Relaxed structures from a DFT study of an adlayer of CO on Co/Si-terminated CoSi(100)

They can include metastable forms and reference structures, such as a clean host or a free molecule. Learned potentials proposed many of the starting structures, and made any amorphous part.

A slab (C18Co48O18Si48), relaxed in rev-vdW-DF2 with the first 48 atoms held:
132
Lattice="12.4992 0 0 -3.1248 9.3744 0 0 0 25" pbc="T T F"
Co 0 2.219 6
Co 6.25 2.219 6
Co 3.125 5.344 6
Co 9.374 5.344 6
Co 0 8.469 6
Co 6.25 8.469 6
Si 0.983 0 6.055
Si 7.232 0 6.055
Si 4.107 3.125 6.055
Si 10.357 3.125 6.055
Si 0.983 6.25 6.055
Si 7.232 6.25 6.055
Si 4.687 0.58 6.874
Si 10.937 0.58 6.874
Co 2.468 1.562 6.929
Co 8.718 1.562 6.929
Si 1.562 3.704 6.874
Si 7.812 3.704 6.874
Co -0.657 4.687 6.929
Co 5.593 4.687 6.929
Si -1.562 6.829 6.874
Si 4.687 6.829 6.874
Co 2.468 7.812 6.929
Co 8.718 7.812 6.929
Co 4.687 2.468 8.21
Co 10.937 2.468 8.21
Co 1.562 5.593 8.21
Co 7.812 5.593 8.21
Co -1.562 8.718 8.21
Co 4.687 8.718 8.21
Si 0.58 1.562 8.264
Si 6.829 1.562 8.264
Si 3.704 4.687 8.264
Si 9.954 4.687 8.264
Si 0.58 7.812 8.264
Si 6.829 7.812 8.264
Co 5.344 0 9.139
Co 11.594 0 9.139
Si 3.125 0.983 9.084
Si 9.374 0.983 9.084
Co 2.219 3.125 9.139
Co 8.469 3.125 9.139
Si 0 4.107 9.084
Si 6.25 4.107 9.084
Co -0.906 6.25 9.139
Co 5.344 6.25 9.139
Si 3.125 7.232 9.084
Si 9.374 7.232 9.084
Co -0.023 2.201 10.429
Co 3.102 5.326 10.429
Co 6.226 8.451 10.429
Si 0.996 -0.001 10.466
Si 7.232 0.006 10.481
Co 6.248 2.204 10.465
Si 4.121 3.124 10.466
Si 10.356 3.13 10.481
Co 9.373 5.329 10.465
Si 7.245 6.249 10.466
Si 0.982 6.255 10.481
Co -0.002 8.454 10.465
Si 4.703 0.586 11.305
Si 10.912 0.601 11.258
Si 1.537 3.726 11.258
Si 7.828 3.711 11.305
Si -1.546 6.836 11.305
Si 4.662 6.851 11.258
Co 2.511 1.575 11.37
Co 8.75 1.57 11.354
Co -0.625 4.695 11.354
Co 5.636 4.7 11.37
Co 2.5 7.819 11.354
Co 8.761 7.825 11.37
Si 0.575 1.574 12.598
Si 3.7 4.698 12.598
Si 6.825 7.823 12.598
Si 6.865 1.535 12.709
Si 9.99 4.66 12.709
Si 0.616 7.785 12.709
Co 10.959 2.378 12.823
Co 4.692 2.482 12.812
Co 1.585 5.503 12.822
Co 7.816 5.607 12.812
Co 4.71 8.628 12.822
Co -1.558 8.732 12.813
Si 3.124 0.928 13.488
Si 6.249 4.053 13.488
Si 9.374 7.178 13.488
Si 9.222 0.937 13.611
Co 2.059 3.094 13.598
Si -0.152 4.062 13.611
Co 5.183 6.218 13.599
Si 2.972 7.187 13.611
Co 8.308 9.343 13.599
Co 5.355 0.006 13.686
Co 8.48 3.13 13.685
Co -0.895 6.255 13.686
C 11.544 1.637 14.454
C 2.169 4.762 14.453
C 5.293 7.887 14.453
C 4.631 2.814 14.555
C 7.755 5.938 14.555
C -1.62 9.063 14.556
C 3.988 0.238 15.047
C 7.114 3.362 15.046
C 10.238 6.487 15.047
C 6.259 0.403 15.132
C 9.386 3.527 15.129
C 0.01 6.653 15.131
C 1.999 2.437 15.25
C 5.123 5.561 15.25
C 8.247 8.686 15.25
C 9.139 0.825 15.643
O 11.794 1.911 15.605
C -0.234 3.95 15.644
O 2.418 5.036 15.604
C 2.89 7.074 15.644
O 5.542 8.161 15.604
O 4.524 2.836 15.714
O 7.648 5.96 15.714
O -1.727 9.086 15.714
O 3.894 0.121 16.219
O 6.677 0.635 16.179
O 7.02 3.246 16.218
O 9.805 3.759 16.177
O 10.144 6.371 16.219
O 0.428 6.885 16.179
O 1.967 2.212 16.376
O 5.09 5.337 16.376
O 8.214 8.462 16.376
O 9.318 1.147 16.722
O -0.055 4.271 16.723
O 3.068 7.396 16.723

A slab (C18Co48O18Si48), relaxed in rev-vdW-DF2 with the first 48 atoms held:
132
Lattice="12.4992 0 0 -3.1248 9.3744 0 0 0 25" pbc="T T F"
Co 0 2.219 6
Co 6.25 2.219 6
Co 3.125 5.344 6
Co 9.374 5.344 6
Co 0 8.469 6
Co 6.25 8.469 6
Si 0.983 0 6.055
Si 7.232 0 6.055
Si 4.107 3.125 6.055
Si 10.357 3.125 6.055
Si 0.983 6.25 6.055
Si 7.232 6.25 6.055
Si 4.687 0.58 6.874
Si 10.937 0.58 6.874
Co 2.468 1.562 6.929
Co 8.718 1.562 6.929
Si 1.562 3.704 6.874
Si 7.812 3.704 6.874
Co -0.657 4.687 6.929
Co 5.593 4.687 6.929
Si -1.562 6.829 6.874
Si 4.687 6.829 6.874
Co 2.468 7.812 6.929
Co 8.718 7.812 6.929
Co 4.687 2.468 8.21
Co 10.937 2.468 8.21
Co 1.562 5.593 8.21
Co 7.812 5.593 8.21
Co -1.562 8.718 8.21
Co 4.687 8.718 8.21
Si 0.58 1.562 8.264
Si 6.829 1.562 8.264
Si 3.704 4.687 8.264
Si 9.954 4.687 8.264
Si 0.58 7.812 8.264
Si 6.829 7.812 8.264
Co 5.344 0 9.139
Co 11.594 0 9.139
Si 3.125 0.983 9.084
Si 9.374 0.983 9.084
Co 2.219 3.125 9.139
Co 8.469 3.125 9.139
Si 0 4.107 9.084
Si 6.25 4.107 9.084
Co -0.906 6.25 9.139
Co 5.344 6.25 9.139
Si 3.125 7.232 9.084
Si 9.374 7.232 9.084
Co -0.021 2.2 10.432
Co 3.097 5.328 10.421
Co 6.22 8.459 10.428
Si 1.002 0.001 10.479
Si 7.222 0.021 10.484
Co 6.243 2.199 10.477
Si 4.114 3.119 10.469
Si 10.357 3.136 10.482
Co 9.379 5.34 10.47
Si 0.97 6.246 10.477
Si 7.251 6.256 10.463
Co 0.002 8.45 10.474
Si 4.664 6.854 11.234
Si 4.701 0.596 11.265
Si 10.909 0.611 11.26
Si 1.539 3.702 11.262
Si 7.827 3.716 11.312
Si -1.537 6.852 11.329
Co 2.535 1.554 11.411
Co 8.742 1.588 11.355
Co -0.636 4.697 11.36
Co 5.631 4.698 11.351
Co 2.471 7.824 11.352
Co 8.763 7.837 11.367
Si 0.587 1.588 12.613
Si 3.703 4.668 12.581
Si 6.813 7.841 12.594
Si 9.991 4.689 12.726
Si 0.623 7.832 12.747
Si 6.849 1.492 12.776
Co 4.701 2.425 12.84
Co 10.972 2.396 12.824
Co 1.557 5.47 12.772
Co 7.81 5.634 12.803
Co 4.664 8.664 12.765
Co -1.555 8.775 12.872
Si 6.243 4.048 13.446
Si 3.042 7.098 13.435
Si 9.371 7.199 13.481
Si 3.188 0.889 13.597
Si 9.204 0.959 13.576
Co 2.078 3.102 13.597
Si -0.158 4.086 13.625
Co 5.197 6.23 13.571
Co 8.28 9.358 13.604
Co 8.476 3.165 13.67
Co -0.887 6.286 13.726
Co 5.453 0.09 14.257
C 5.239 7.936 14.396
C 11.508 1.656 14.466
C 2.111 4.811 14.472
C 7.666 5.973 14.539
C 4.598 2.876 14.56
C -1.667 9.089 14.614
C 7.09 3.43 15.026
C 9.36 3.542 15.134
C 10.178 6.505 15.05
C -0.06 6.697 15.233
C 2.659 7.806 15.156
C 3.933 0.36 15.326
C 1.962 2.477 15.259
C 5.004 5.683 15.261
C 8.184 8.713 15.259
C 9.029 0.835 15.566
O 11.737 1.924 15.619
O 2.308 5.09 15.606
O 5.438 8.232 15.555
C 6.256 0.701 15.723
O 4.471 2.998 15.713
C -0.261 3.983 15.663
O 7.559 6.025 15.695
O -1.815 9.116 15.766
O 6.996 3.391 16.204
O 9.765 3.768 16.187
O 10.05 6.364 16.216
O 0.259 6.94 16.308
O 2.773 7.524 16.296
O 1.882 2.286 16.389
O 4.919 5.522 16.39
O 8.12 8.496 16.384
O 3.69 0.27 16.475
O 9.213 1.166 16.644
O -0.13 4.298 16.748
O 6.482 0.892 16.83

A slab (C18Co48O18Si48), relaxed in rev-vdW-DF2 with the first 48 atoms held:
132
Lattice="12.4992 0 0 -3.1248 9.3744 0 0 0 25" pbc="T T F"
Co 0 2.219 6
Co 6.25 2.219 6
Co 3.125 5.344 6
Co 9.374 5.344 6
Co 0 8.469 6
Co 6.25 8.469 6
Si 0.983 0 6.055
Si 7.232 0 6.055
Si 4.107 3.125 6.055
Si 10.357 3.125 6.055
Si 0.983 6.25 6.055
Si 7.232 6.25 6.055
Si 4.687 0.58 6.874
Si 10.937 0.58 6.874
Co 2.468 1.562 6.929
Co 8.718 1.562 6.929
Si 1.562 3.704 6.874
Si 7.812 3.704 6.874
Co -0.657 4.687 6.929
Co 5.593 4.687 6.929
Si -1.562 6.829 6.874
Si 4.687 6.829 6.874
Co 2.468 7.812 6.929
Co 8.718 7.812 6.929
Co 4.687 2.468 8.21
Co 10.937 2.468 8.21
Co 1.562 5.593 8.21
Co 7.812 5.593 8.21
Co -1.562 8.718 8.21
Co 4.687 8.718 8.21
Si 0.58 1.562 8.264
Si 6.829 1.562 8.264
Si 3.704 4.687 8.264
Si 9.954 4.687 8.264
Si 0.58 7.812 8.264
Si 6.829 7.812 8.264
Co 5.344 0 9.139
Co 11.594 0 9.139
Si 3.125 0.983 9.084
Si 9.374 0.983 9.084
Co 2.219 3.125 9.139
Co 8.469 3.125 9.139
Si 0 4.107 9.084
Si 6.25 4.107 9.084
Co -0.906 6.25 9.139
Co 5.344 6.25 9.139
Si 3.125 7.232 9.084
Si 9.374 7.232 9.084
Co -0.023 2.2 10.432
Co 3.095 5.329 10.42
Co 6.218 8.459 10.429
Si 1 0.001 10.479
Si 7.221 0.021 10.484
Co 6.241 2.199 10.477
Si 4.113 3.12 10.469
Si 10.355 3.136 10.482
Co 9.378 5.34 10.47
Si 0.968 6.246 10.477
Si 7.249 6.256 10.463
Co 0 8.45 10.474
Si 4.661 6.854 11.233
Si 4.699 0.597 11.266
Si 10.907 0.612 11.261
Si 1.536 3.703 11.262
Si 7.825 3.716 11.312
Si -1.54 6.852 11.329
Co 2.532 1.555 11.412
Co 8.74 1.589 11.356
Co -0.639 4.697 11.36
Co 5.628 4.699 11.35
Co 2.468 7.824 11.353
Co 8.761 7.838 11.368
Si 0.583 1.589 12.613
Si 3.697 4.67 12.58
Si 6.809 7.842 12.594
Si 9.987 4.687 12.726
Si 0.618 7.832 12.747
Si 6.845 1.495 12.777
Co 4.694 2.428 12.84
Co 10.968 2.396 12.826
Co 1.551 5.471 12.772
Co 7.805 5.633 12.801
Co 4.66 8.665 12.765
Co -1.56 8.776 12.873
Si 6.238 4.048 13.445
Si 3.037 7.099 13.436
Si 9.365 7.199 13.481
Si 3.183 0.888 13.595
Si 9.198 0.96 13.578
Co 2.072 3.104 13.598
Si -0.164 4.087 13.626
Co 5.19 6.231 13.571
Co 8.276 9.358 13.605
Co 8.471 3.165 13.671
Co -0.894 6.287 13.726
Co 5.447 0.094 14.255
C 5.232 7.937 14.395
C 11.5 1.657 14.469
C 2.099 4.813 14.474
C 7.656 5.976 14.537
C 4.582 2.878 14.559
C -1.674 9.087 14.614
C 7.079 3.435 15.027
C 10.169 6.501 15.049
C 9.348 3.538 15.139
C -0.071 6.701 15.236
C 2.65 7.81 15.156
C 3.927 0.366 15.325
C 1.949 2.479 15.261
C 4.991 5.686 15.261
C 8.18 8.713 15.261
C 9.024 0.828 15.57
O 11.728 1.925 15.621
O 2.291 5.094 15.608
O 5.431 8.232 15.554
C 6.252 0.706 15.719
O 4.459 3.003 15.712
C -0.273 3.987 15.665
O 7.546 6.03 15.693
O -1.818 9.114 15.767
O 6.983 3.397 16.205
O 9.751 3.762 16.194
O 10.038 6.356 16.214
O 0.243 6.947 16.311
O 2.759 7.529 16.297
O 1.868 2.289 16.39
O 4.902 5.527 16.39
O 8.118 8.496 16.386
O 3.686 0.279 16.474
O 9.213 1.157 16.648
O 6.479 0.898 16.826
O -0.147 4.302 16.752
